Relaxed structures from a DFT study of the etch step *WF2 + *F → WF3(g) (the W is an adatom, and takes F from the terrace) on W(110) with 3.5 F per nm² on its terrace

They can include metastable forms and reference structures, such as a clean host or a free molecule. Learned potentials proposed many of the starting structures, and made any amorphous part.

A slab (6 F and 65 W atoms), relaxed in r2SCAN+rVV10 with the first 32 atoms held:
71
Lattice="10.9511 0 0 -3.6504 10.3248 0 0 0 22.5" pbc="T T F"
W 0.913 1.291 6
W 3.65 1.291 6
W 6.388 1.291 6
W 9.126 1.291 6
W 0 3.872 6
W 2.738 3.872 6
W 5.475 3.872 6
W 8.213 3.872 6
W -0.913 6.453 6
W 1.825 6.453 6
W 4.563 6.453 6
W 7.301 6.453 6
W -1.825 9.034 6
W 0.913 9.034 6
W 3.65 9.034 6
W 6.388 9.034 6
W 0 0 8.235
W 2.738 0 8.235
W 5.476 0 8.235
W 8.213 0 8.235
W -0.913 2.581 8.235
W 1.825 2.581 8.235
W 4.563 2.581 8.235
W 7.301 2.581 8.235
W -1.825 5.162 8.235
W 0.913 5.162 8.235
W 3.65 5.162 8.235
W 6.388 5.162 8.235
W -2.738 7.744 8.235
W 0 7.744 8.235
W 2.738 7.744 8.235
W 5.475 7.744 8.235
W 0.886 1.27 10.436
W 2.739 3.867 10.446
W 4.578 6.486 10.415
W 3.641 1.292 10.48
W 6.374 1.301 10.512
W 9.121 1.291 10.507
W 0.003 3.859 10.485
W 5.468 3.871 10.475
W 8.22 3.859 10.486
W -0.907 6.448 10.508
W 1.832 6.449 10.49
W 7.314 6.449 10.476
W -1.816 9.023 10.49
W 0.913 9.032 10.509
W 3.647 9.046 10.499
W 6.398 9.034 10.463
W 2.77 0.004 12.633
W 1.796 2.542 12.631
W 3.66 5.18 12.622
W 6.38 5.16 12.591
W 5.465 7.72 12.592
W 7.29 10.296 12.604
W 5.455 0.1 12.674
W 10.028 2.561 12.692
W 7.301 2.694 12.667
W 0.899 5.122 12.695
W -1.777 5.196 12.657
W 2.755 7.662 12.658
W 0.059 7.803 12.693
W 8.185 7.761 12.683
W 4.58 10.225 12.672
W 4.598 2.579 12.757
F 6.848 0.029 14.268
F 8.599 2.472 14.304
F -2.023 6.566 14.282
F 1.471 7.879 14.304
W 2.725 3.879 14.549
F 4.281 2.795 15.015
F 1.168 5.002 14.953

A slab (6 F and 65 W atoms), relaxed in r2SCAN+rVV10 with the first 32 atoms held:
71
Lattice="10.9511 0 0 -3.6504 10.3248 0 0 0 22.5" pbc="T T F"
W 0.913 1.291 6
W 3.65 1.291 6
W 6.388 1.291 6
W 9.126 1.291 6
W 0 3.872 6
W 2.738 3.872 6
W 5.475 3.872 6
W 8.213 3.872 6
W -0.913 6.453 6
W 1.825 6.453 6
W 4.563 6.453 6
W 7.301 6.453 6
W -1.825 9.034 6
W 0.913 9.034 6
W 3.65 9.034 6
W 6.388 9.034 6
W 0 0 8.235
W 2.738 0 8.235
W 5.476 0 8.235
W 8.213 0 8.235
W -0.913 2.581 8.235
W 1.825 2.581 8.235
W 4.563 2.581 8.235
W 7.301 2.581 8.235
W -1.825 5.162 8.235
W 0.913 5.162 8.235
W 3.65 5.162 8.235
W 6.388 5.162 8.235
W -2.738 7.744 8.235
W 0 7.744 8.235
W 2.738 7.744 8.235
W 5.475 7.744 8.235
W 0.896 1.265 10.437
W 2.738 3.872 10.446
W 4.58 6.479 10.437
W 3.641 1.291 10.499
W 6.373 1.299 10.466
W 9.122 1.299 10.48
W 0 3.864 10.494
W 5.475 3.88 10.493
W 8.214 3.872 10.512
W -0.897 6.445 10.466
W 7.305 6.444 10.48
W 1.835 6.453 10.498
W -1.812 9.023 10.483
W 0.913 9.034 10.521
W 3.638 9.046 10.483
W 6.388 9.035 10.456
W 10.948 0 12.6
W 1.807 2.552 12.627
W 3.668 5.191 12.627
W 5.478 7.744 12.6
W -2.714 7.793 12.6
W 4.54 10.276 12.6
W 2.726 0.025 12.702
W 5.492 0.053 12.674
W 7.273 2.532 12.655
W 10.014 2.518 12.692
W 4.607 2.625 12.694
W 0.868 5.118 12.694
W -1.798 5.213 12.655
W 6.413 5.226 12.692
W -0.016 7.69 12.674
W 2.749 7.719 12.701
F 8.625 2.648 14.288
F 7.801 5.099 14.289
F 1.35 7.815 14.288
F 0.474 10.254 14.288
W 2.738 3.872 14.545
F 4.28 2.757 14.98
F 1.195 4.984 14.98

A slab (6 F and 65 W atoms), relaxed in r2SCAN+rVV10 with the first 32 atoms held:
71
Lattice="10.9511 0 0 -3.6504 10.3248 0 0 0 22.5" pbc="T T F"
W 0.913 1.291 6
W 3.65 1.291 6
W 6.388 1.291 6
W 9.126 1.291 6
W 0 3.872 6
W 2.738 3.872 6
W 5.475 3.872 6
W 8.213 3.872 6
W -0.913 6.453 6
W 1.825 6.453 6
W 4.563 6.453 6
W 7.301 6.453 6
W -1.825 9.034 6
W 0.913 9.034 6
W 3.65 9.034 6
W 6.388 9.034 6
W 0 0 8.235
W 2.738 0 8.235
W 5.476 0 8.235
W 8.213 0 8.235
W -0.913 2.581 8.235
W 1.825 2.581 8.235
W 4.563 2.581 8.235
W 7.301 2.581 8.235
W -1.825 5.162 8.235
W 0.913 5.162 8.235
W 3.65 5.162 8.235
W 6.388 5.162 8.235
W -2.738 7.744 8.235
W 0 7.744 8.235
W 2.738 7.744 8.235
W 5.475 7.744 8.235
W 0.9 1.259 10.438
W 2.741 3.869 10.44
W 4.578 6.486 10.419
W 3.646 1.283 10.504
W 6.384 1.304 10.512
W 9.122 1.291 10.504
W 0.014 3.855 10.482
W 5.473 3.878 10.464
W 8.219 3.868 10.482
W -0.91 6.443 10.478
W 1.828 6.452 10.493
W 7.3 6.452 10.463
W -1.815 9.023 10.485
W 0.903 9.038 10.532
W 6.385 9.039 10.467
W 3.634 9.055 10.514
W 1.813 2.54 12.625
W -1.814 5.201 12.602
W 3.654 5.195 12.616
W 6.422 5.184 12.61
W -2.729 7.746 12.631
W 2.74 7.656 12.649
W 5.447 7.746 12.598
W 7.3 10.301 12.603
W 2.729 0.025 12.716
W 10.032 2.543 12.688
W 4.629 2.637 12.705
W 7.312 2.7 12.655
W 0.874 5.112 12.695
W -0.028 7.683 12.69
W 4.565 10.236 12.697
W 5.477 0.099 12.751
F 1.395 7.981 14.239
F 4.025 0.009 14.339
F 6.89 0.053 14.321
F 8.587 2.363 14.286
W 2.752 3.853 14.539
F 4.315 2.763 14.969
F 1.209 4.963 14.985

A slab (3 F and 64 W atoms), relaxed in r2SCAN+rVV10 with the first 32 atoms held:
67
Lattice="10.9511 0 0 -3.6504 10.3248 0 0 0 22.5" pbc="T T F"
W 0.913 1.291 6
W 3.65 1.291 6
W 6.388 1.291 6
W 9.126 1.291 6
W 0 3.872 6
W 2.738 3.872 6
W 5.475 3.872 6
W 8.213 3.872 6
W -0.913 6.453 6
W 1.825 6.453 6
W 4.563 6.453 6
W 7.301 6.453 6
W -1.825 9.034 6
W 0.913 9.034 6
W 3.65 9.034 6
W 6.388 9.034 6
W 0 0 8.235
W 2.738 0 8.235
W 5.476 0 8.235
W 8.213 0 8.235
W -0.913 2.581 8.235
W 1.825 2.581 8.235
W 4.563 2.581 8.235
W 7.301 2.581 8.235
W -1.825 5.162 8.235
W 0.913 5.162 8.235
W 3.65 5.162 8.235
W 6.388 5.162 8.235
W -2.738 7.744 8.235
W 0 7.744 8.235
W 2.738 7.744 8.235
W 5.475 7.744 8.235
W 0.907 1.294 10.478
W 3.648 1.287 10.465
W 6.388 1.291 10.509
W 9.126 1.291 10.512
W 0.006 3.867 10.48
W 2.741 3.87 10.461
W 5.474 3.868 10.457
W 8.216 3.868 10.491
W -0.918 6.457 10.48
W 1.822 6.457 10.491
W 4.565 6.457 10.458
W 7.298 6.454 10.461
W -1.819 9.03 10.478
W 0.913 9.033 10.512
W 3.651 9.034 10.509
W 6.391 9.037 10.465
W 2.758 0.017 12.633
W 1.815 2.566 12.631
W 4.584 2.592 12.623
W 0.895 5.108 12.61
W -1.807 5.216 12.611
W 3.643 5.151 12.618
W 6.396 5.174 12.618
W 5.454 7.734 12.622
W -2.728 7.758 12.63
W 7.282 10.307 12.634
W 5.453 0.106 12.682
W -0.893 2.564 12.707
W 7.3 2.698 12.669
W 2.738 7.627 12.669
W -0.018 7.761 12.707
W 4.586 10.219 12.684
F 8.594 2.352 14.276
F 1.442 7.962 14.279
F 3.194 10.321 14.266

A slab (3 F and 64 W atoms), relaxed in r2SCAN+rVV10 with the first 32 atoms held:
67
Lattice="10.9511 0 0 -3.6504 10.3248 0 0 0 22.5" pbc="T T F"
W 0.913 1.291 6
W 3.65 1.291 6
W 6.388 1.291 6
W 9.126 1.291 6
W 0 3.872 6
W 2.738 3.872 6
W 5.475 3.872 6
W 8.213 3.872 6
W -0.913 6.453 6
W 1.825 6.453 6
W 4.563 6.453 6
W 7.301 6.453 6
W -1.825 9.034 6
W 0.913 9.034 6
W 3.65 9.034 6
W 6.388 9.034 6
W 0 0 8.235
W 2.738 0 8.235
W 5.476 0 8.235
W 8.213 0 8.235
W -0.913 2.581 8.235
W 1.825 2.581 8.235
W 4.563 2.581 8.235
W 7.301 2.581 8.235
W -1.825 5.162 8.235
W 0.913 5.162 8.235
W 3.65 5.162 8.235
W 6.388 5.162 8.235
W -2.738 7.744 8.235
W 0 7.744 8.235
W 2.738 7.744 8.235
W 5.475 7.744 8.235
W 0.91 1.285 10.495
W 3.656 1.284 10.496
W 6.383 1.297 10.496
W 9.129 1.296 10.495
W -0.006 3.869 10.478
W 2.737 3.866 10.462
W 5.478 3.87 10.486
W 8.228 3.867 10.479
W -0.916 6.453 10.478
W 1.827 6.453 10.463
W 4.561 6.453 10.463
W 7.305 6.453 10.478
W -1.84 9.039 10.48
W 0.91 9.036 10.486
W 3.65 9.039 10.462
W 6.395 9.037 10.478
W 1.9 2.619 12.601
W 9.132 5.14 12.64
W 0.926 5.153 12.624
W 3.665 5.179 12.621
W 6.418 5.222 12.608
W -0.029 7.682 12.608
W 2.724 7.727 12.621
W -2.743 7.765 12.64
W 5.463 7.753 12.624
W 4.491 10.286 12.601
W 2.709 0.022 12.692
W 7.332 2.559 12.69
W 9.977 2.585 12.704
W 4.565 2.698 12.665
W 1.822 10.207 12.667
W -3.589 10.32 12.704
F 4.153 0.146 14.267
F -0.445 1.299 14.304
F 5.881 2.414 14.261

A slab (3 F and 64 W atoms), relaxed in r2SCAN+rVV10 with the first 32 atoms held:
67
Lattice="10.9511 0 0 -3.6504 10.3248 0 0 0 22.5" pbc="T T F"
W 0.913 1.291 6
W 3.65 1.291 6
W 6.388 1.291 6
W 9.126 1.291 6
W 0 3.872 6
W 2.738 3.872 6
W 5.475 3.872 6
W 8.213 3.872 6
W -0.913 6.453 6
W 1.825 6.453 6
W 4.563 6.453 6
W 7.301 6.453 6
W -1.825 9.034 6
W 0.913 9.034 6
W 3.65 9.034 6
W 6.388 9.034 6
W 0 0 8.235
W 2.738 0 8.235
W 5.476 0 8.235
W 8.213 0 8.235
W -0.913 2.581 8.235
W 1.825 2.581 8.235
W 4.563 2.581 8.235
W 7.301 2.581 8.235
W -1.825 5.162 8.235
W 0.913 5.162 8.235
W 3.65 5.162 8.235
W 6.388 5.162 8.235
W -2.738 7.744 8.235
W 0 7.744 8.235
W 2.738 7.744 8.235
W 5.475 7.744 8.235
W 0.898 1.296 10.479
W 3.646 1.289 10.464
W 6.391 1.292 10.477
W 9.14 1.284 10.481
W -0.01 3.873 10.495
W 2.742 3.869 10.455
W 5.477 3.877 10.465
W 8.222 3.868 10.493
W -0.93 6.46 10.481
W 1.821 6.457 10.494
W 4.557 6.464 10.483
W 7.313 6.453 10.483
W -1.829 9.028 10.489
W 0.918 9.025 10.48
W 3.655 9.034 10.466
W 6.4 9.031 10.495
W 2.796 0.038 12.602
W 5.495 0.043 12.607
W 1.84 2.587 12.621
W 4.543 2.602 12.63
W 7.26 2.554 12.615
W 0.951 5.134 12.577
W 3.646 5.138 12.628
W 6.379 5.136 12.624
W 5.399 7.721 12.614
W 4.553 10.316 12.624
W 10.918 0.025 12.693
W -0.893 2.544 12.705
W 9.068 5.174 12.687
W -2.655 7.714 12.693
W 2.749 7.738 12.701
W -0.013 7.8 12.678
F -1.297 3.909 14.292
F 1.357 7.692 14.305
F 7.597 8.926 14.268

A molecule (3 F and 1 W atoms, net moment 3 μB), relaxed in r2SCAN+rVV10:
4
pbc="F F F"
W 0 0 0
F 1.844 0.24 0.017
F -1.131 1.469 0.152
F -0.714 -1.709 -0.169

A slab (6 F and 65 W atoms), relaxed in r2SCAN+rVV10 with the first 32 atoms held:
71
Lattice="10.9511 0 0 -3.6504 10.3248 0 0 0 22.5" pbc="T T F"
W 0.913 1.291 6
W 3.65 1.291 6
W 6.388 1.291 6
W 9.126 1.291 6
W 0 3.872 6
W 2.738 3.872 6
W 5.475 3.872 6
W 8.213 3.872 6
W -0.913 6.453 6
W 1.825 6.453 6
W 4.563 6.453 6
W 7.301 6.453 6
W -1.825 9.034 6
W 0.913 9.034 6
W 3.65 9.034 6
W 6.388 9.034 6
W 0 0 8.235
W 2.738 0 8.235
W 5.476 0 8.235
W 8.213 0 8.235
W -0.913 2.581 8.235
W 1.825 2.581 8.235
W 4.563 2.581 8.235
W 7.301 2.581 8.235
W -1.825 5.162 8.235
W 0.913 5.162 8.235
W 3.65 5.162 8.235
W 6.388 5.162 8.235
W -2.738 7.744 8.235
W 0 7.744 8.235
W 2.738 7.744 8.235
W 5.475 7.744 8.235
W 3.639 1.258 10.439
W 7.327 6.478 10.428
W 0.898 1.297 10.478
W 6.368 1.294 10.478
W 9.114 1.301 10.495
W -0.002 3.87 10.502
W 2.74 3.86 10.471
W 5.471 3.875 10.455
W 8.213 3.877 10.499
W 1.848 6.439 10.52
W 4.569 6.447 10.468
W -0.9 6.453 10.496
W -1.824 9.038 10.465
W 0.918 9.022 10.506
W 3.645 9.032 10.488
W 6.386 9.04 10.462
W 0 0.018 12.632
W 8.256 0.034 12.61
W 4.523 2.531 12.624
W 1.807 2.603 12.629
W 6.416 5.207 12.616
W 8.22 7.72 12.604
W 5.484 7.783 12.613
W -0.917 10.297 12.611
W -0.886 2.58 12.712
W 7.247 2.553 12.725
W 9.062 5.147 12.664
W 1.006 5.16 12.666
W -0.096 7.724 12.667
W 2.855 7.794 12.686
W 1.798 10.306 12.688
W 3.682 5.172 12.769
F 0.601 6.51 14.244
F -1.264 3.983 14.286
F 2.205 8.941 14.304
W 5.48 3.867 14.607
F 7.122 2.735 14.848
F 3.875 5.036 14.89
F 5.472 3.833 16.504

A slab (6 F and 65 W atoms), relaxed in r2SCAN+rVV10 with the first 32 atoms held:
71
Lattice="10.9511 0 0 -3.6504 10.3248 0 0 0 22.5" pbc="T T F"
W 0.913 1.291 6
W 3.65 1.291 6
W 6.388 1.291 6
W 9.126 1.291 6
W 0 3.872 6
W 2.738 3.872 6
W 5.475 3.872 6
W 8.213 3.872 6
W -0.913 6.453 6
W 1.825 6.453 6
W 4.563 6.453 6
W 7.301 6.453 6
W -1.825 9.034 6
W 0.913 9.034 6
W 3.65 9.034 6
W 6.388 9.034 6
W 0 0 8.235
W 2.738 0 8.235
W 5.476 0 8.235
W 8.213 0 8.235
W -0.913 2.581 8.235
W 1.825 2.581 8.235
W 4.563 2.581 8.235
W 7.301 2.581 8.235
W -1.825 5.162 8.235
W 0.913 5.162 8.235
W 3.65 5.162 8.235
W 6.388 5.162 8.235
W -2.738 7.744 8.235
W 0 7.744 8.235
W 2.738 7.744 8.235
W 5.475 7.744 8.235
W 3.63 1.26 10.434
W 5.475 3.87 10.45
W 7.327 6.48 10.432
W 0.898 1.289 10.482
W 6.376 1.279 10.457
W 9.113 1.3 10.517
W -0.011 3.873 10.494
W 2.74 3.857 10.46
W 8.208 3.879 10.493
W 1.839 6.443 10.501
W -0.908 6.461 10.473
W 4.572 6.451 10.502
W -1.832 9.043 10.48
W 0.92 9.021 10.479
W 3.649 9.025 10.5
W 6.383 9.048 10.498
W 2.711 0.003 12.615
W 4.532 2.527 12.62
W 1.806 2.593 12.62
W 0.963 5.187 12.611
W 6.419 5.201 12.613
W 0.022 7.741 12.634
W 8.197 7.736 12.604
W 1.85 10.301 12.622
W 0.01 0 12.701
W 8.182 0.085 12.663
W 7.218 2.564 12.727
W -0.847 2.653 12.683
W 3.649 5.076 12.743
W -1.833 5.211 12.695
W 5.506 7.69 12.66
W 2.72 7.772 12.707
F 9.516 0.091 14.281
F -1.383 3.913 14.297
F 4.172 7.83 14.269
W 5.505 3.885 14.603
F 7.133 2.729 14.849
F 3.882 5.049 14.858
F 5.558 3.95 16.496

A slab (6 F and 65 W atoms), relaxed in r2SCAN+rVV10 with the first 32 atoms held:
71
Lattice="10.9511 0 0 -3.6504 10.3248 0 0 0 22.5" pbc="T T F"
W 0.913 1.291 6
W 3.65 1.291 6
W 6.388 1.291 6
W 9.126 1.291 6
W 0 3.872 6
W 2.738 3.872 6
W 5.475 3.872 6
W 8.213 3.872 6
W -0.913 6.453 6
W 1.825 6.453 6
W 4.563 6.453 6
W 7.301 6.453 6
W -1.825 9.034 6
W 0.913 9.034 6
W 3.65 9.034 6
W 6.388 9.034 6
W 0 0 8.235
W 2.738 0 8.235
W 5.476 0 8.235
W 8.213 0 8.235
W -0.913 2.581 8.235
W 1.825 2.581 8.235
W 4.563 2.581 8.235
W 7.301 2.581 8.235
W -1.825 5.162 8.235
W 0.913 5.162 8.235
W 3.65 5.162 8.235
W 6.388 5.162 8.235
W -2.738 7.744 8.235
W 0 7.744 8.235
W 2.738 7.744 8.235
W 5.475 7.744 8.235
W 3.634 1.269 10.436
W 7.32 6.476 10.433
W 0.903 1.299 10.486
W 6.37 1.299 10.492
W 9.102 1.305 10.499
W 0.01 3.856 10.484
W 2.753 3.857 10.484
W 5.48 3.873 10.466
W 8.217 3.873 10.483
W -0.903 6.449 10.471
W 1.849 6.436 10.517
W 4.569 6.457 10.477
W -1.824 9.037 10.451
W 0.927 9.018 10.502
W 3.645 9.03 10.494
W 6.386 9.039 10.466
W 8.256 0.022 12.61
W 4.528 2.522 12.63
W -1.8 5.152 12.61
W 0.952 5.172 12.626
W 6.428 5.207 12.633
W -2.723 7.719 12.602
W -0.085 7.751 12.627
W 5.469 7.77 12.623
W -0.913 10.295 12.601
W 7.3 10.262 12.604
W -0.92 2.619 12.694
W 1.812 2.561 12.684
W 3.728 5.149 12.749
W 1.786 10.316 12.68
W 7.325 2.596 12.777
W 2.84 7.774 12.751
F 1.119 6.828 14.104
F 0.447 2.55 14.319
F 2.415 9.125 14.317
W 5.45 3.849 14.62
F 7.094 2.73 14.892
F 3.842 5.03 14.88
F 5.35 3.725 16.512
